Relaxed crystal structures

Pb7ZnI16 (C2/m), relaxed in rev-vdW-DF2:
{"group": "C2/m", "cell": {"a": 15.684, "b": 18.075, "c": 7.497, "beta": 110.56}, "sites": [["Pb", "2a", 0, 0, 0], ["Pb", "4g", 0, 0.2522, 0], ["Pb", "8j", 0.2476, 0.3759, 0.0059], ["Zn", "2b", 0, 0.5, 0], ["I", "4i", 0.1197, 0, 0.725], ["I", "4i", 0.3918, 0, 0.2438], ["I", "8j", 0.1145, 0.3886, 0.252], ["I", "8j", 0.1215, 0.2509, 0.7267], ["I", "8j", 0.1323, 0.1256, 0.2693]]}

Pb7ZnI16 (Cm), no spin, relaxed in rev-vdW-DF2:
{"group": "Cm", "cell": {"a": 15.719, "b": 18.182, "c": 7.582, "beta": 110.2}, "sites": [["Zn", "2a", 0.0312, 0, 0.1873], ["Pb", "2a", 0.4816, 0, -0.1531], ["Pb", "4b", -0.0331, 0.2472, -0.1764], ["Pb", "4b", 0.2226, 0.1239, -0.1788], ["Pb", "4b", 0.7257, 0.1262, -0.183], ["I", "2a", 0.8544, 0, 0.1067], ["I", "2a", 0.3483, 0, 0.0966], ["I", "4b", 0.846, 0.2536, 0.0958], ["I", "4b", 0.101, 0.1219, 0.11], ["I", "4b", 0.6034, 0.1257, 0.0992], ["I", "2a", 0.0796, 0, 0.568], ["I", "2a", 0.5942, 0, 0.561], ["I", "4b", 0.0929, 0.2508, 0.5618], ["I", "4b", 0.8476, 0.1251, 0.5682], ["I", "4b", 0.3451, 0.1247, 0.5656]]}

Pb7HgI16 (C2/m), relaxed in rev-vdW-DF2:
{"group": "C2/m", "cell": {"a": 15.726, "b": 18.145, "c": 7.533, "beta": 110.54}, "sites": [["Pb", "2a", 0, 0, 0], ["Pb", "4g", 0, 0.2514, 0], ["Pb", "8j", 0.2484, 0.3756, 0.0033], ["Hg", "2b", 0, 0.5, 0], ["I", "4i", 0.1205, 0, 0.7278], ["I", "4i", 0.3856, 0, 0.2577], ["I", "8j", 0.1216, 0.2503, 0.729], ["I", "8j", 0.1216, 0.3819, 0.2624], ["I", "8j", 0.1307, 0.1254, 0.2687]]}

Pb7BeI16 (Cm), relaxed in rev-vdW-DF2:
{"group": "Cm", "cell": {"a": 15.852, "b": 18.148, "c": 7.509, "beta": 110.19}, "sites": [["Be", "2a", 0.1038, 0, 0.0732], ["Pb", "2a", 0.5155, 0, -0.0097], ["Pb", "4b", 0.0008, 0.2445, -0.0472], ["Pb", "4b", 0.2636, 0.131, -0.0214], ["Pb", "4b", 0.7629, 0.1198, -0.0277], ["I", "2a", 0.8871, 0, 0.2336], ["I", "2a", 0.3837, 0, 0.2446], ["I", "4b", 0.8862, 0.2493, 0.2449], ["I", "4b", 0.1275, 0.1098, 0.2452], ["I", "4b", 0.633, 0.1278, 0.2392], ["I", "2a", 0.1073, 0, 0.765], ["I", "2a", 0.6264, 0, 0.7022], ["I", "4b", 0.1286, 0.2474, 0.7018], ["I", "4b", 0.8766, 0.1242, 0.7026], ["I", "4b", 0.3772, 0.126, 0.7062]]}

Pb6BeI14 (R3), no spin, relaxed in rev-vdW-DF2:
{"group": "R3", "cell": {"a": 11.935, "c": 21.548}, "sites": [["Be", "3a", 0, 0, 0.081], ["Pb", "9b", 0.2694, 0.8526, -0.0009], ["Pb", "9b", 0.7078, 0.1353, -0.0049], ["I", "9b", 0.214, 0.0471, 0.0912], ["I", "9b", 0.522, 0.908, 0.0888], ["I", "3a", 0, 0, 0.7533], ["I", "9b", 0.7669, 0.9536, 0.9122], ["I", "9b", 0.4743, 0.0911, 0.9097], ["I", "3a", 0, 0, 0.2502]]}

Pb7BeI16 (Cm), relaxed in rev-vdW-DF2:
{"group": "Cm", "cell": {"a": 15.639, "b": 18.094, "c": 8.847, "beta": 125.92}, "sites": [["Be", "2a", 0.0827, 0, 0.248], ["Pb", "2a", 0.5022, 0, 0.0183], ["Pb", "4b", 0.0005, 0.248, -0.0159], ["Pb", "4b", 0.2378, 0.1297, -0.0161], ["Pb", "4b", 0.7446, 0.1185, -0.024], ["I", "2a", 0.2378, 0, 0.2659], ["I", "2a", 0.7569, 0, 0.262], ["I", "4b", 0.2545, 0.2537, 0.2592], ["I", "4b", 0.0135, 0.1118, 0.265], ["I", "4b", 0.5006, 0.1273, 0.2637], ["I", "2a", 0.7459, 0, 0.723], ["I", "2a", 0.2457, 0, 0.7358], ["I", "4b", 0.7413, 0.2517, 0.7234], ["I", "4b", 0.9912, 0.1245, 0.7291], ["I", "4b", 0.4936, 0.1239, 0.7306]]}

Pb7BeI16 (Cm), relaxed in r2SCAN+rVV10:
{"group": "Cm", "cell": {"a": 15.656, "b": 18.111, "c": 8.864, "beta": 125.85}, "sites": [["Be", "2a", 0.0822, 0, 0.2455], ["Pb", "2a", 0.5032, 0, 0.0223], ["Pb", "4b", 0.0021, 0.248, -0.0121], ["Pb", "4b", 0.2395, 0.1299, -0.0125], ["Pb", "4b", 0.7461, 0.1184, -0.0192], ["I", "2a", 0.2374, 0, 0.2658], ["I", "2a", 0.757, 0, 0.263], ["I", "4b", 0.2545, 0.2532, 0.26], ["I", "4b", 0.0141, 0.1112, 0.265], ["I", "4b", 0.5013, 0.1269, 0.2645], ["I", "2a", 0.7465, 0, 0.7295], ["I", "2a", 0.2483, 0, 0.7431], ["I", "4b", 0.7442, 0.2514, 0.7311], ["I", "4b", 0.9943, 0.1256, 0.7349], ["I", "4b", 0.4967, 0.1243, 0.7382]]}

Pb7BeI16 (Cm), no spin, relaxed in rev-vdW-DF2:
{"group": "Cm", "cell": {"a": 15.651, "b": 18.107, "c": 8.796, "beta": 126.29}, "sites": [["Be", "2a", 0.1186, 0, 0.356], ["Pb", "2a", 0.5072, 0, 0.0222], ["Pb", "4b", 0.004, 0.247, 0.0029], ["Pb", "4b", 0.2373, 0.1294, -0.0032], ["Pb", "4b", 0.753, 0.1185, -0.0043], ["I", "2a", 0.2448, 0, 0.2839], ["I", "2a", 0.7573, 0, 0.2791], ["I", "4b", 0.2602, 0.2502, 0.2748], ["I", "4b", 0.0195, 0.1125, 0.2858], ["I", "4b", 0.5022, 0.1243, 0.2722], ["I", "2a", 0.7473, 0, 0.7363], ["I", "2a", 0.2393, 0, 0.7189], ["I", "4b", 0.7447, 0.2507, 0.7385], ["I", "4b", 0.9912, 0.1248, 0.7405], ["I", "4b", 0.5002, 0.1267, 0.7449]]}

Pb6BeI14 (R3), relaxed in rev-vdW-DF2:
{"group": "R3", "cell": {"a": 11.936, "c": 21.549}, "sites": [["Be", "3a", 0, 0, 0.081], ["Pb", "9b", 0.2694, 0.8525, -0.0009], ["Pb", "9b", 0.7077, 0.1353, -0.0048], ["I", "9b", 0.214, 0.0471, 0.0912], ["I", "9b", 0.522, 0.908, 0.0889], ["I", "3a", 0, 0, 0.7534], ["I", "9b", 0.7668, 0.9537, 0.9122], ["I", "9b", 0.4743, 0.0911, 0.9098], ["I", "3a", 0, 0, 0.2503]]}

Pb6BeI14 (R3), no spin, relaxed in rev-vdW-DF2:
{"group": "R3", "cell": {"a": 11.971, "c": 21.121}, "sites": [["Be", "3a", 0, 0, 0.1185], ["Pb", "9b", 0.2632, 0.8577, -0.0025], ["Pb", "9b", 0.7078, 0.1356, -0.0015], ["I", "9b", 0.2147, 0.0434, 0.0946], ["I", "9b", 0.5157, 0.9015, 0.0875], ["I", "3a", 0, 0, 0.7569], ["I", "9b", 0.7709, 0.9614, 0.9105], ["I", "9b", 0.4778, 0.0955, 0.9104], ["I", "3a", 0, 0, 0.2418]]}

Pb6BeI14 (R3), relaxed in r2SCAN+rVV10:
{"group": "R3", "cell": {"a": 11.948, "c": 21.599}, "sites": [["Be", "3a", 0, 0, 0.0793], ["Pb", "9b", 0.269, 0.8521, -0.0027], ["Pb", "9b", 0.7071, 0.1352, -0.006], ["I", "9b", 0.2131, 0.0462, 0.0886], ["I", "9b", 0.5222, 0.9076, 0.0862], ["I", "3a", 0, 0, 0.7511], ["I", "9b", 0.7645, 0.9535, 0.9113], ["I", "9b", 0.4747, 0.0917, 0.9096], ["I", "3a", 0, 0, 0.2495]]}

Pb6SiI14 (R-3), relaxed in rev-vdW-DF2:
{"group": "R-3", "cell": {"a": 11.944, "c": 21.188}, "sites": [["Pb", "18f", 0.0515, 0.2425, 0.6644], ["Si", "3a", 0, 0, 0], ["I", "6c", 0, 0, 0.2464], ["I", "18f", 0.0472, 0.2195, 0.914], ["I", "18f", 0.0518, 0.2441, 0.4245]]}
